Relaxed structures: I4/mmm ZrAl3(001) on P4mm BaTiO3(100)

1 cell of ZrAl3(001) on 1 of BaTiO3(100), with [100] along [010]; the film is strained by +1.1% and −0.4% in the plane and −0.1% along its normal. The learned potential PET-MAD placed the film on the substrate, for up to three pairs of terminations. DFT then relaxed up to 6 Å on each side of the interface, with the rest of the substrate held and the rest of the film rigid, and the same atoms of each slab alone.

The interface (12 Al, 5 Ba, 15 O, 5 Ti and 4 Zr atoms), relaxed in r2SCAN+rVV10:
41
Lattice="3.9762 0 0 0 4.0379 0 0 0 48" pbc="T T F"
Ba 0.01 0.02 6.717
O 1.981 1.968 6.672
O 3.968 1.98 8.582
Ti 2.004 2.074 8.565
O 1.986 3.969 8.575
Ba 0.004 0.014 10.622
O 1.986 1.972 10.612
O 0 1.974 12.582
Ti 1.988 2.087 12.582
O 1.988 3.953 12.582
Ba 0 0.013 14.571
O 1.988 1.974 14.571
O 0 1.974 16.559
Ti 1.988 2.087 16.559
O 1.988 3.953 16.559
Ba 0 0.013 18.547
O 1.988 1.974 18.547
Ti 1.986 2.058 20.505
O 0.003 1.978 20.561
O 1.99 3.968 20.556
O 1.991 1.983 22.543
Ba 0.001 4.029 22.503
Ti 1.991 2.012 24.461
O 0.003 2 24.632
O 1.992 4.01 24.617
Al 0.004 2 26.525
Al 1.992 4.032 26.506
Al 1.992 2.001 28.598
Zr 0.004 4.019 28.622
Al 0.005 1.999 30.721
Al 1.993 4.019 30.718
Zr 0.005 4.018 32.763
Al 1.993 1.998 32.877
Al 0.006 2.001 35.014
Al 1.992 4.015 35.018
Al 0.007 4.016 37.105
Zr 1.996 1.996 37.271
Al 0.005 1.999 39.285
Al 1.995 4.017 39.288
Zr 1.991 1.996 41.237
Al 0.002 4.018 41.421

The strained slab of I4/mmm ZrAl3(001) alone (12 Al and 4 Zr atoms), relaxed in r2SCAN+rVV10:
16
Lattice="3.9762 0 0 0 4.0379 0 0 0 28" pbc="T T F"
Al 0.015 2.004 6.565
Al 2.003 4.023 6.565
Al 2.004 2.004 8.66
Zr 0.016 4.023 8.708
Al 0.016 2.004 10.78
Al 2.004 4.023 10.776
Zr 0.017 4.023 12.792
Al 2.005 2.004 12.907
Al 0.018 2.006 15.043
Al 2.004 4.021 15.048
Al 0.019 4.021 17.135
Zr 2.008 2.002 17.3
Al 0.017 2.004 19.315
Al 2.006 4.022 19.317
Zr 2.003 2.001 21.267
Al 0.014 4.023 21.45

The interface (12 Al, 5 Ba, 15 O, 5 Ti and 4 Zr atoms), relaxed in r2SCAN+rVV10:
41
Lattice="3.9762 0 0 0 4.0379 0 0 0 48" pbc="T T F"
Ba 0.01 0.02 6.615
O 1.981 1.968 6.569
O 3.968 1.98 8.48
Ti 2.004 2.074 8.462
O 1.986 3.969 8.473
Ba 0.004 0.014 10.52
O 1.986 1.972 10.51
O 0 1.974 12.48
Ti 1.988 2.087 12.48
O 1.988 3.953 12.48
Ba 0 0.013 14.468
O 1.988 1.974 14.468
O 0 1.974 16.456
Ti 1.988 2.087 16.456
O 1.988 3.953 16.456
Ba 0 0.013 18.444
O 1.988 1.974 18.444
O 0.017 1.972 20.447
Ti 1.964 2.084 20.422
O 1.995 3.952 20.439
O 1.993 1.982 22.418
Ba 3.974 4.03 22.442
Ti 1.99 2 24.365
O 1.988 4.011 24.407
O 0.001 1.994 24.51
Al 1.989 4.016 26.345
Zr 0 1.997 26.725
Al 1.989 1.996 28.734
Al 0.001 4.016 28.713
Zr 0.001 1.996 30.771
Al 1.989 4.015 30.871
Al 1.988 1.994 33.033
Al 0.002 4.018 33.028
Al 0.001 1.996 35.169
Zr 1.989 4.015 35.284
Al 1.98 1.996 37.296
Al 3.973 4.014 37.297
Zr 1.985 4.014 39.326
Al 3.971 1.996 39.424
Al 1.986 1.996 41.518
Al 3.971 4.014 41.524

The strained slab of I4/mmm ZrAl3(001) alone (12 Al and 4 Zr atoms), relaxed in r2SCAN+rVV10:
16
Lattice="3.9762 0 0 0 4.0379 0 0 0 28" pbc="T T F"
Al 1.986 4.014 6.538
Zr 3.974 1.996 6.671
Al 1.986 1.996 8.644
Al 3.974 4.015 8.64
Zr 3.975 1.996 10.685
Al 1.987 4.014 10.777
Al 1.985 1.994 12.955
Al 3.976 4.017 12.95
Al 3.974 1.996 15.091
Zr 1.987 4.014 15.206
Al 1.978 1.995 17.218
Al 3.971 4.013 17.22
Zr 1.983 4.014 19.249
Al 3.969 1.995 19.346
Al 1.984 1.995 21.441
Al 3.969 4.014 21.446

The interface (12 Al, 5 Ba, 15 O, 5 Ti and 4 Zr atoms), relaxed in r2SCAN+rVV10:
41
Lattice="3.9762 0 0 0 4.0379 0 0 0 50.4" pbc="T T F"
O 0.096 1.929 7.407
O 2.035 3.887 7.429
Ti 1.912 2.096 7.539
Ba 3.957 0.009 9.34
O 2.011 1.966 9.419
O 0.048 1.962 11.407
Ti 1.919 2.101 11.424
O 2.007 3.935 11.409
Ba 0 0.013 13.392
O 1.988 1.974 13.392
O 0 1.974 15.38
Ti 1.988 2.087 15.38
O 1.988 3.953 15.38
Ba 0 0.013 17.369
O 1.988 1.974 17.369
O 0 1.974 19.357
Ti 1.988 2.087 19.357
O 1.988 3.953 19.357
Ba 0 0.001 21.322
O 1.988 2 21.407
Ti 1.988 2.007 23.262
O 0.001 2 23.432
O 1.989 4.019 23.409
Ba 0.001 4.022 25.224
O 1.989 2.004 25.87
Zr 1.989 2.002 27.873
Al 0.001 4.021 28.447
Al 0.001 2.002 30.262
Al 1.989 4.021 30.27
Zr 1.989 2.001 32.318
Al 0.001 4.02 32.451
Al 0 1.999 34.562
Al 1.99 4.023 34.558
Al 1.989 2.001 36.699
Zr 0.001 4.02 36.813
Al 3.969 2.001 38.826
Al 1.986 4.019 38.827
Zr 3.974 4.019 40.856
Al 1.984 2.001 40.953
Al 3.975 2.001 43.048
Al 1.984 4.019 43.053
